Relaxed point defects in AgScSe2O8 (C2/m)

Each is one defect in a periodic cell, named by the atoms that it adds and removes. Nearby atoms may have rearranged, and its site needn't be the most stable one. Unless it was free, the lattice is the bulk crystal's, which may come from another functional.

Se in place of one Sc atom (Ag8O64Sc7Se17, charge +1), loosely relaxed in r2SCAN:
96
Lattice="0 -11.2207 0 -8.151 -5.6103 -7.5951 9.0208 -5.6103 -6.9963" pbc="T T T"
Se -0.504 -19.656 -12.659
Se -0.49 -14.003 -12.656
O 0.471 -18.316 -12.473
O 0.49 -15.335 -12.458
O 0.516 -12.626 -12.469
O 0.503 -9.812 -12.483
O -1.572 -19.674 -11.407
O -1.569 -13.986 -11.413
O 2.679 -16.836 -11.282
O 2.65 -11.217 -11.166
Sc 0.649 -16.835 -10.955
Se 0.652 -11.226 -10.939
Sc 4.949 -14.026 -10.784
Sc 4.945 -8.414 -10.784
O -1.319 -11.232 -10.711
O -1.376 -16.826 -10.606
O 2.877 -13.988 -10.504
O 2.871 -8.459 -10.488
O -3.446 -18.175 -9.584
O -3.445 -15.488 -9.579
O -3.355 -12.573 -9.575
O -3.367 -9.896 -9.598
O 0.799 -18.343 -9.451
Se -2.478 -16.832 -9.371
O 0.824 -15.333 -9.436
O 0.8 -12.613 -9.433
Se -2.398 -11.228 -9.384
O 0.79 -9.837 -9.431
O 5.096 -18.17 -9.276
O 5.104 -15.484 -9.265
Se 1.808 -14.002 -9.255
O 5.128 -9.879 -9.26
Se 1.789 -8.445 -9.25
O 5.133 -12.571 -9.248
Se 6.071 -16.831 -9.054
Se 6.099 -11.222 -9.042
O -6.123 -14.033 -8.022
O -6.125 -8.416 -8.023
O -1.833 -16.835 -7.884
O -1.695 -11.213 -7.932
O 2.459 -13.953 -7.774
O 2.412 -8.48 -7.759
O 6.681 -16.841 -7.554
O 6.74 -11.214 -7.552
Ag -3.864 -14.036 -7.443
Ag -3.863 -8.405 -7.443
Ag 0.427 -5.611 -7.29
Ag 0.516 -11.207 -7.231
Ag 8.951 -16.828 -7.056
Ag 4.719 -14.023 -7.146
Ag 4.721 -8.415 -7.147
O -5.877 -11.215 -7.007
O -1.6 -14.016 -6.873
O -1.595 -8.417 -6.872
O -6.011 -5.621 -6.95
O 2.785 -11.212 -6.743
O 2.715 -5.616 -6.743
O 6.985 -14.083 -6.542
O 7.029 -8.357 -6.548
Se -5.236 -11.221 -5.519
Se -5.304 -5.609 -5.499
Se -0.954 -14.023 -5.385
Se -0.948 -8.409 -5.385
O -4.272 -12.566 -5.31
O -4.267 -9.88 -5.303
O -4.328 -6.939 -5.296
Se 3.354 -5.609 -5.251
O -4.345 -4.262 -5.314
O 0.011 -12.679 -5.172
Se 3.388 -11.222 -5.239
O 0.018 -9.753 -5.17
O 0.019 -7.067 -5.178
O 0.015 -4.143 -5.177
O 4.352 -12.569 -5.025
O 4.361 -9.883 -5.015
O 4.324 -6.952 -5.032
O 4.32 -4.261 -5.046
O -2.06 -14.034 -4.155
O -2.055 -8.403 -4.157
O 2.26 -11.221 -4.032
O 2.25 -5.605 -4.022
Sc 0.214 -5.608 -3.651
Sc 0.216 -11.219 -3.65
Sc 4.516 -14.027 -3.509
Sc 4.516 -8.419 -3.509
O -1.827 -11.219 -3.27
O -1.821 -5.614 -3.278
O 2.499 -8.401 -3.142
O 2.498 -2.82 -3.141
O 0.424 -12.683 -2.133
O 0.423 -9.757 -2.134
O 0.419 -7.072 -2.125
O 0.413 -4.146 -2.128
Se 1.388 -8.413 -1.917
Se 1.386 -2.808 -1.917
Ag 0.012 -5.601 -0.017
